Relaxed point defects in Zr4BN3 (Pm-3m)

Each is one defect in a periodic cell, named by the atoms that it adds and removes. Nearby atoms may have rearranged, and its site needn't be the most stable one. Unless it was free, the lattice is the bulk crystal's, which may come from another functional.

La in place of one N atom (B8LaN23Zr32), relaxed in r2SCAN:
64
Lattice="9.3137 0 0 0 9.3137 0 0 0 9.3137" pbc="T T T"
Zr 0.031 0.005 0.005
N 7.202 0.01 0.009
Zr 9.233 4.697 0
La 2.838 0.326 0.326
B 2.308 2.298 2.297
Zr 4.634 2.278 2.277
B 6.967 2.326 2.326
N 4.641 4.646 2.318
Zr 6.943 4.649 2.344
N 9.287 4.664 2.342
B 2.315 7.003 2.33
Zr 4.637 7.042 2.305
B 6.977 6.972 2.324
N 4.679 9.3 2.335
Zr 7.021 9.307 2.347
Zr 9.285 2.364 2.363
Zr 2.339 4.67 2.37
Zr 9.292 6.949 2.353
N 9.218 9.308 2.416
Zr 2.102 9.275 2.697
N 4.641 2.319 4.645
Zr 6.943 2.345 4.649
N 2.313 4.646 4.645
Zr 4.671 4.647 4.646
N 6.97 4.648 4.648
N 4.651 6.974 4.633
Zr 6.965 6.958 4.647
N 6.969 9.309 4.635
Zr 9.233 0.001 4.696
N 9.287 2.343 4.664
Zr 2.339 2.371 4.669
Zr 9.268 4.652 4.651
Zr 2.321 6.925 4.668
N 9.291 6.962 4.669
Zr 4.691 9.302 4.688
N 2.314 9.307 4.777
Zr 9.292 2.354 6.948
Zr 2.321 4.668 6.924
Zr 4.662 6.949 6.948
Zr 2.307 9.31 6.89
N 4.737 9.284 6.86
Zr 7.044 9.31 6.92
N 9.306 0 6.957
B 2.315 2.331 7.002
Zr 4.636 2.305 7.041
B 6.977 2.325 6.971
N 4.651 4.634 6.973
Zr 6.965 4.648 6.958
N 9.291 4.67 6.962
Zr 0 6.972 6.971
B 2.334 6.99 6.989
B 7 6.97 6.969
Zr 5.128 9.07 9.069
N 4.679 2.336 9.299
Zr 7.021 2.348 9.306
N 9.218 2.416 9.308
Zr 2.102 2.698 9.274
N 6.969 4.636 9.308
Zr 4.691 4.689 9.301
N 2.314 4.778 9.306
Zr 2.307 6.89 9.309
N 4.737 6.861 9.283
Zr 7.044 6.921 9.309
N 9.306 6.958 9.313

W in place of one Zr atom (B8N24WZr31), relaxed in r2SCAN:
64
Lattice="9.3137 0 0 0 9.3137 0 0 0 9.3137" pbc="T T T"
Zr 0.004 0.042 0.041
N 2.324 0.01 0.01
Zr 4.661 0.007 0.006
N 6.997 0.01 0.01
Zr 2.313 2.331 0.006
N 4.661 2.331 0.003
Zr 7.009 2.331 0.006
Zr 0.004 4.62 0.04
N 2.324 4.651 0.01
Zr 4.661 4.654 0.006
N 6.997 4.651 0.01
N 0.004 6.988 0.003
N 4.661 6.987 -0.001
N 0.004 -0.001 2.33
Zr 2.314 0.007 2.33
N 4.661 0.003 2.33
Zr 7.008 0.007 2.33
W 0.004 2.329 2.33
B 2.259 2.331 2.33
Zr 4.661 2.331 2.33
B 7.062 2.331 2.33
N 0.004 4.663 2.33
Zr 2.312 4.654 2.33
N 4.661 4.658 2.33
Zr 7.009 4.654 2.33
Zr 0.004 6.989 2.33
B 2.335 6.987 2.33
Zr 4.661 6.987 2.33
B 6.987 6.987 2.33
Zr 0.004 0.042 4.618
Zr 0.004 4.62 4.619
N 2.324 0.01 4.65
Zr 4.661 0.007 4.654
N 6.997 0.01 4.65
N 0.004 2.33 4.662
Zr 2.313 2.331 4.653
N 4.661 2.331 4.657
Zr 7.009 2.331 4.653
N 2.324 4.651 4.65
Zr 4.661 4.654 4.653
N 6.997 4.651 4.65
N 0.004 6.988 4.656
Zr 2.324 6.987 4.661
N 4.661 6.987 4.66
Zr 6.997 6.987 4.661
N 0.004 0.004 6.987
Zr 2.324 0 6.987
N 4.661 0 6.987
Zr 6.997 0 6.987
Zr 0.004 2.331 6.987
B 2.335 2.331 6.987
Zr 4.661 2.331 6.987
B 6.987 2.331 6.987
N 0.004 4.657 6.987
Zr 2.324 4.661 6.987
N 4.661 4.661 6.987
Zr 6.998 4.661 6.987
Zr 0.004 6.987 6.986
B 2.331 6.987 6.987
Zr 4.661 6.987 6.986
B 6.991 6.987 6.987
N 0.004 2.33 9.312
Zr 2.324 6.987 9.313
Zr 6.997 6.988 9.313

W in place of one B atom (B7N24WZr32), relaxed in r2SCAN:
64
Lattice="9.3137 0 0 0 9.3137 0 0 0 9.3137" pbc="T T T"
Zr 0.01 0.008 0.007
N 2.353 0.027 0.026
N 0.03 2.351 0.027
Zr 4.666 4.665 0.018
Zr 2.352 2.35 0.074
Zr 4.936 2.151 2.151
Zr 2.153 4.933 2.153
N 0.03 0.028 2.35
Zr 2.352 0.075 2.349
Zr 0.078 2.35 2.349
B 7.12 2.313 2.313
N 4.633 4.631 2.278
Zr 7.005 4.65 2.318
N 9.26 4.728 2.304
Zr 4.652 7.003 2.318
B 6.971 6.969 2.323
Zr 9.282 7.044 2.32
B 2.315 7.117 2.313
N 4.731 9.257 2.303
Zr 7.046 9.28 2.32
W 2.718 2.714 2.711
N 4.635 2.278 4.632
Zr 7.005 2.318 4.649
N 2.279 4.635 4.634
Zr 4.573 4.572 4.571
N 6.958 4.637 4.636
Zr 2.32 7.004 4.65
N 4.639 6.956 4.637
Zr 6.959 6.958 4.64
Zr 4.667 0.018 4.665
N 9.26 2.305 4.727
Zr 0.019 4.666 4.665
N 9.296 6.973 4.657
N 2.306 9.259 4.728
N 6.974 9.295 4.657
Zr 9.274 9.272 4.682
Zr 2.155 2.154 4.931
Zr 4.652 2.318 7.003
B 6.971 2.323 6.968
Zr 9.282 2.32 7.043
N 4.639 4.637 6.956
Zr 6.959 4.641 6.957
Zr 2.32 4.651 7.003
N 9.297 4.658 6.972
B 2.325 6.97 6.969
Zr 4.642 6.958 6.957
B 6.971 6.969 6.968
Zr 9.303 6.983 6.982
Zr 2.322 9.281 7.043
N 4.659 9.295 6.971
Zr 6.984 9.301 6.981
N 9.298 9.296 7.002
B 2.315 2.314 7.116
N 4.731 2.304 9.257
Zr 7.046 2.32 9.279
N 2.305 4.729 9.258
N 6.974 4.657 9.294
Zr 9.273 4.683 9.271
Zr 2.322 7.044 9.28
N 4.659 6.972 9.294
Zr 6.984 6.982 9.301
N 9.297 7.003 9.295
Zr 4.685 9.271 9.27
N 7.005 9.296 9.295

W in place of one N atom (B8N23WZr32), relaxed in r2SCAN:
64
Lattice="9.3137 0 0 0 9.3137 0 0 0 9.3137" pbc="T T T"
Zr 0.065 0.016 0.011
Zr 9.206 4.769 0.001
N 2.332 4.857 0
N 4.704 6.883 0.004
Zr 7.053 6.934 0.003
N 0.026 7.035 0.015
Zr 2.351 7.044 0.018
W 2.807 0.617 0.213
Zr 4.621 2.246 2.244
B 2.304 2.256 2.202
B 6.963 2.305 2.323
N 4.641 4.612 2.323
Zr 6.955 4.633 2.336
N 9.288 4.658 2.338
B 6.995 6.958 2.336
Zr 7.015 9.291 2.348
Zr 9.284 2.339 2.359
Zr 2.328 4.655 2.353
B 2.33 6.943 2.372
Zr 0.001 6.965 2.363
Zr 4.668 6.962 2.361
N 4.739 9.237 2.406
N 9.285 9.299 2.402
Zr 2.25 9.225 2.57
Zr 2.349 2.328 4.633
N 4.645 2.295 4.644
N 9.288 2.325 4.64
N 2.321 4.633 4.636
Zr 4.663 4.614 4.649
Zr 9.286 4.652 4.645
Zr 6.936 2.318 4.651
N 6.971 4.634 4.653
Zr 2.332 6.927 4.68
N 4.67 6.95 4.66
Zr 6.986 6.953 4.66
N 9.302 6.968 4.672
N 2.331 9.29 4.73
Zr 4.681 9.29 4.671
N 6.995 9.296 4.658
Zr 9.28 9.299 4.683
Zr 2.33 0.01 6.926
B 2.282 2.378 6.934
Zr 9.27 2.359 6.911
Zr 2.323 4.69 6.915
N 4.747 9.262 6.908
N 0.001 0.018 6.967
B 6.951 2.318 6.974
N 4.643 4.63 6.978
Zr 6.959 4.639 6.97
N 9.283 4.682 6.958
Zr 4.674 6.946 6.954
Zr 0.017 6.991 6.976
B 2.341 6.993 6.976
B 7.002 6.968 6.984
Zr 7.025 9.301 6.962
Zr 4.611 2.277 7.067
Zr 1.986 2.778 9.212
Zr 4.98 9.042 9.249
N 7.158 0.01 9.312
N 4.612 2.261 9.309
Zr 6.996 2.317 9.307
N 9.181 2.428 9.289
N 6.948 4.633 9.311
Zr 4.661 4.677 9.31

Sr in place of one Zr atom (B8N24SrZr31), relaxed in r2SCAN:
64
Lattice="9.3137 0 0 0 9.3137 0 0 0 9.3137" pbc="T T T"
Sr 0.004 0.002 0.001
N 2.469 0.002 0.001
Zr 4.66 0.003 0.002
N 6.853 0.002 0.001
Zr 2.343 2.341 0.001
N 4.661 2.334 0.001
Zr 6.979 2.341 0.001
N 0.003 2.467 0.001
Zr 0.005 4.659 0.002
N 2.336 4.659 0.001
Zr 4.66 4.658 0.002
N 6.985 4.659 0.001
N 0.004 6.851 0.001
Zr 2.343 6.978 0.001
N 4.661 6.984 0.001
Zr 6.979 6.978 0.001
Zr 2.343 0.002 2.34
N 4.661 0.002 2.334
Zr 6.979 0.002 2.34
Zr 0.004 2.34 2.339
B 2.332 2.33 2.329
Zr 4.661 2.334 2.333
B 6.99 2.33 2.329
N 0.004 4.659 2.334
Zr 2.335 4.659 2.333
N 4.661 4.659 2.331
Zr 6.986 4.659 2.332
Zr 0.004 6.978 2.339
B 2.332 6.988 2.329
Zr 4.661 6.985 2.333
B 6.99 6.988 2.329
N 0.003 0.002 2.467
Zr 0.005 0.003 4.658
N 2.336 0.002 4.658
Zr 4.66 0.002 4.658
N 6.985 0.002 4.658
N 0.004 2.335 4.658
Zr 2.335 2.333 4.658
N 4.661 2.332 4.658
Zr 6.987 2.333 4.658
Zr 0.004 4.658 4.658
N 2.334 4.659 4.658
Zr 4.66 4.659 4.658
N 6.988 4.659 4.658
N 0.004 6.983 4.658
Zr 2.335 6.985 4.658
N 4.661 6.986 4.658
Zr 6.986 6.985 4.658
N 0.004 0.002 6.85
Zr 2.343 0.002 6.977
N 4.661 0.002 6.983
Zr 6.979 0.002 6.977
Zr 0.004 2.34 6.977
B 2.332 2.33 6.987
Zr 4.661 2.333 6.984
B 6.99 2.33 6.987
N 0.004 4.659 6.983
Zr 2.335 4.659 6.984
N 4.661 4.659 6.985
Zr 6.986 4.659 6.984
Zr 0.004 6.978 6.977
B 2.332 6.988 6.987
Zr 4.661 6.985 6.984
B 6.99 6.988 6.987

Sr in place of one B atom (B7N24SrZr32), relaxed in r2SCAN:
64
Lattice="9.3137 0 0 0 9.3137 0 0 0 9.3137" pbc="T T T"
Zr 0.009 0.007 0.007
N 2.342 0.012 0.012
N 0.014 2.34 0.012
Zr 2.322 2.321 0.006
Zr 4.645 4.643 0.004
Zr 5.005 2.111 2.11
Zr 2.112 5.004 2.11
N 0.014 0.012 2.339
Zr 2.322 0.006 2.32
Zr 0.008 2.321 2.32
B 7.123 2.297 2.296
N 4.656 4.654 2.276
Zr 7.003 4.652 2.303
N 9.253 4.705 2.304
Zr 4.654 7.001 2.304
B 6.962 6.96 2.316
Zr 9.271 7.044 2.311
B 2.298 7.121 2.296
N 4.706 9.251 2.304
Zr 7.046 9.269 2.311
Sr 2.977 2.975 2.974
Zr 4.645 0.005 4.642
Zr 0.007 4.643 4.642
N 6.966 4.642 4.641
N 4.643 6.964 4.641
Zr 6.978 6.976 4.648
N 9.296 6.973 4.649
N 6.975 9.294 4.649
N 4.656 2.277 4.653
Zr 7.003 2.304 4.652
N 9.253 2.305 4.704
N 2.278 4.654 4.653
Zr 4.695 4.693 4.692
Zr 2.306 7.001 4.652
N 2.307 9.251 4.704
Zr 9.28 9.278 4.666
Zr 2.113 2.111 5.003
Zr 4.654 2.304 7.001
B 6.962 2.317 6.959
Zr 9.271 2.312 7.043
N 4.643 4.642 6.963
Zr 6.978 4.648 6.975
N 9.296 4.65 6.972
Zr 2.306 4.652 7
B 2.319 6.96 6.959
Zr 4.65 6.976 6.975
B 6.971 6.969 6.968
Zr 9.296 6.977 6.976
Zr 2.314 9.269 7.043
N 4.651 9.294 6.972
Zr 6.978 9.294 6.976
N 9.282 9.281 7.006
B 2.298 2.297 7.12
N 4.707 2.305 9.25
Zr 7.046 2.312 9.268
N 6.975 4.65 9.293
N 2.307 4.705 9.25
Zr 9.28 4.667 9.278
Zr 2.314 7.044 9.268
N 4.651 6.973 9.293
Zr 6.978 6.977 9.293
N 9.282 7.007 9.28
Zr 4.668 9.279 9.278
N 7.009 9.281 9.28

Sr in place of one N atom (B8N23SrZr32), relaxed in r2SCAN:
64
Lattice="9.3137 0 0 0 9.3137 0 0 0 9.3137" pbc="T T T"
Sr 3.016 0.004 0.002
Zr 5.351 0.002 0.001
N 7.319 0.002 0.001
Zr 9.3 0.003 0.002
N 4.64 2.266 0.001
Zr 7.06 2.385 0.001
N 9.285 2.388 0.001
Zr 2.18 2.591 0.001
N 2.291 4.659 0.001
Zr 4.681 4.659 0.002
N 6.964 4.659 0.001
Zr 9.212 4.659 0.001
Zr 2.18 6.727 0.001
Zr 7.06 6.934 0.001
N 9.285 6.93 0.001
N 4.639 7.052 0.001
N 4.639 0.002 2.265
B 2.313 2.305 2.304
Zr 4.629 2.277 2.276
B 6.978 2.334 2.333
N 4.637 4.659 2.323
B 2.312 7.013 2.304
Zr 4.629 7.042 2.276
B 6.978 6.984 2.333
Zr 7.06 0.002 2.384
N 9.285 0.002 2.387
Zr 9.3 2.366 2.366
Zr 2.346 4.659 2.391
Zr 6.929 4.659 2.351
N 9.283 4.659 2.352
Zr 9.3 6.952 2.366
Zr 2.18 0.002 2.59
N 2.291 0.002 4.658
Zr 4.681 0.002 4.658
N 6.964 0.002 4.658
Zr 9.212 0.002 4.658
N 4.637 2.324 4.658
Zr 2.346 2.392 4.658
Zr 6.929 2.351 4.658
N 9.283 2.353 4.658
N 2.308 4.659 4.658
Zr 4.672 4.659 4.658
N 6.965 4.659 4.658
Zr 9.253 4.659 4.658
Zr 2.346 6.926 4.658
N 4.637 6.994 4.658
Zr 6.929 6.967 4.658
N 9.283 6.965 4.658
Zr 2.18 0.002 6.727
Zr 7.061 0.002 6.933
N 9.285 0.002 6.93
Zr 2.346 4.659 6.925
B 2.312 2.305 7.012
Zr 4.629 2.277 7.041
B 6.978 2.334 6.983
Zr 9.3 2.366 6.951
N 4.637 4.659 6.993
Zr 6.929 4.659 6.966
N 9.283 4.659 6.964
B 2.312 7.013 7.012
Zr 4.629 7.041 7.041
B 6.978 6.984 6.983
Zr 9.3 6.952 6.951
N 4.64 0.002 7.051

Ti in place of one Zr atom (B8N24TiZr31), relaxed in r2SCAN:
64
Lattice="9.3137 0 0 0 9.3137 0 0 0 9.3137" pbc="T T T"
Zr 0 0.027 0.027
N 2.325 0.004 0.004
Zr 4.657 0.007 0.007
N 6.989 0.004 0.004
N 0 2.328 0.032
Zr 2.309 2.328 0.008
N 4.657 2.328 0.005
Zr 7.004 2.328 0.008
Zr 0 4.63 0.027
Zr 4.657 4.65 0.007
N 2.325 4.653 0.004
N 6.989 4.653 0.004
N 0 6.985 -0.001
Zr 2.323 6.985 0.001
N 4.657 6.985 0.001
Zr 6.991 6.985 0.001
N 0 0.032 2.328
Zr 2.309 0.008 2.328
N 4.657 0.005 2.328
Zr 7.004 0.008 2.328
Ti 0 2.328 2.328
B 2.267 2.328 2.328
Zr 4.657 2.328 2.328
B 7.047 2.328 2.328
N 0 4.624 2.328
Zr 2.309 4.649 2.328
Zr 7.004 4.649 2.328
N 4.657 4.651 2.328
Zr 0 6.985 2.328
B 2.326 6.985 2.328
Zr 4.657 6.985 2.328
B 6.988 6.985 2.328
Zr 0 0.027 4.63
Zr 4.657 0.007 4.65
N 0 2.328 4.624
Zr 2.309 2.328 4.649
Zr 7.004 2.328 4.649
Zr 0 4.63 4.63
Zr 4.657 4.65 4.65
N 2.325 0.004 4.653
N 6.989 0.004 4.653
N 4.657 2.328 4.651
N 2.325 4.653 4.653
N 6.989 4.653 4.653
N 0 6.985 4.658
Zr 2.323 6.985 4.656
N 4.657 6.985 4.656
Zr 6.991 6.985 4.656
N 0 -0.001 6.985
Zr 2.323 0.001 6.985
N 4.657 0.001 6.985
Zr 6.991 0.001 6.985
Zr 0 2.328 6.985
B 2.326 2.328 6.985
Zr 4.657 2.328 6.985
B 6.988 2.328 6.985
N 0 4.658 6.985
Zr 2.323 4.656 6.985
N 4.657 4.656 6.985
Zr 6.991 4.656 6.985
Zr 0 6.985 6.985
B 2.328 6.985 6.985
Zr 4.657 6.985 6.985
B 6.985 6.985 6.985

Ti in place of one B atom (B7N24TiZr32), relaxed in r2SCAN:
64
Lattice="9.3137 0 0 0 9.3137 0 0 0 9.3137" pbc="T T T"
Zr 0.012 0.01 0.01
N 2.348 0.023 0.022
N 0.024 2.347 0.022
Zr 2.344 2.343 0.043
Zr 4.927 2.161 2.161
Zr 2.163 4.926 2.162
N 0.025 0.023 2.346
Zr 2.344 0.044 2.342
Zr 0.045 2.342 2.342
B 7.101 2.301 2.3
N 4.576 4.574 2.322
Zr 6.993 4.644 2.311
N 9.263 4.702 2.303
Zr 4.646 6.992 2.311
B 6.965 6.963 2.321
Zr 9.279 7.034 2.315
B 2.303 7.099 2.3
N 4.703 9.261 2.303
Zr 7.036 9.277 2.315
Ti 2.975 2.973 2.971
N 4.576 2.323 4.573
Zr 6.993 2.312 4.644
N 2.325 4.574 4.573
N 6.976 4.64 4.639
Zr 9.312 4.65 4.649
Zr 2.313 6.992 4.644
N 4.641 6.974 4.639
Zr 6.973 6.972 4.644
N 9.301 6.972 4.648
Zr 4.652 9.311 4.649
N 6.973 9.3 4.648
N 9.263 2.304 4.701
Zr 4.66 4.659 4.658
N 2.305 9.262 4.701
Zr 9.276 9.275 4.666
Zr 2.164 2.162 4.925
Zr 4.646 2.312 6.991
B 6.965 2.322 6.962
Zr 9.279 2.316 7.034
Zr 2.313 4.644 6.991
N 4.641 4.64 6.974
Zr 6.973 4.645 6.971
N 9.301 4.648 6.971
B 2.323 6.963 6.962
Zr 4.646 6.972 6.971
B 6.973 6.972 6.971
Zr 9.302 6.976 6.976
Zr 2.318 9.277 7.033
N 4.65 9.3 6.971
Zr 6.978 9.3 6.976
N 9.293 9.292 7.001
B 2.303 2.301 7.098
N 4.703 2.303 9.261
Zr 7.036 2.316 9.276
Zr 4.651 4.649 9.311
N 6.973 4.648 9.299
N 2.305 4.702 9.261
Zr 9.276 4.667 9.274
Zr 2.318 7.034 9.276
N 4.65 6.972 9.299
Zr 6.978 6.976 9.299
N 9.293 7.001 9.291
Zr 4.669 9.275 9.274
N 7.003 9.292 9.291

Ti in place of one N atom (B8N23TiZr32), relaxed in r2SCAN:
64
Lattice="9.3137 0 0 0 9.3137 0 0 0 9.3137" pbc="T T T"
N 4.603 2.278 0.017
N 9.235 2.377 -0.001
N 0.012 6.994 0.003
Ti 3.201 0.522 0.521
N 4.603 0.018 2.277
B 2.309 2.283 2.282
Zr 4.639 2.317 2.316
B 6.96 2.326 2.325
N 4.64 4.656 2.322
Zr 6.95 4.654 2.336
N 9.285 4.662 2.336
B 2.303 6.996 2.332
Zr 4.617 7.04 2.288
B 6.965 6.978 2.314
Zr 9.293 6.957 2.345
Zr 7 9.31 2.327
N 9.235 0 2.376
Zr 9.276 2.357 2.357
Zr 2.325 4.668 2.356
Zr 2.113 9.294 2.625
N 2.319 4.649 4.648
Zr 4.656 4.648 4.647
N 6.965 4.65 4.649
N 4.649 6.969 4.627
Zr 6.967 6.968 4.638
N 6.959 9.308 4.634
N 4.64 2.323 4.655
Zr 6.95 2.337 4.653
N 9.285 2.337 4.661
Zr 2.325 2.357 4.667
Zr 9.282 4.658 4.658
Zr 2.319 6.932 4.661
N 9.288 6.967 4.663
Zr 4.653 9.303 4.663
Zr 9.261 9.304 4.703
N 2.318 9.307 4.76
Zr 2.319 4.662 6.932
Zr 4.662 6.932 6.932
Zr 2.336 9.31 6.931
N 4.713 9.273 6.854
Zr 7.047 9.3 6.923
N 0.011 0.004 6.993
B 2.303 2.332 6.996
Zr 4.617 2.289 7.039
B 6.965 2.314 6.978
Zr 9.293 2.346 6.957
N 4.649 4.628 6.968
Zr 6.967 4.639 6.967
N 9.288 4.664 6.966
Zr 0.017 6.979 6.978
B 2.34 6.982 6.981
B 6.998 6.963 6.962
Zr 5.039 9.068 9.068
Zr 7 2.328 9.309
Zr 2.112 2.626 9.293
N 6.959 4.634 9.307
Zr 4.653 4.664 9.303
Zr 9.26 4.704 9.303
N 2.319 4.761 9.306
Zr 2.336 6.932 9.309
N 4.713 6.855 9.272
Zr 7.048 6.924 9.299
Zr 0.018 9.307 9.306
N 7.16 9.308 9.308
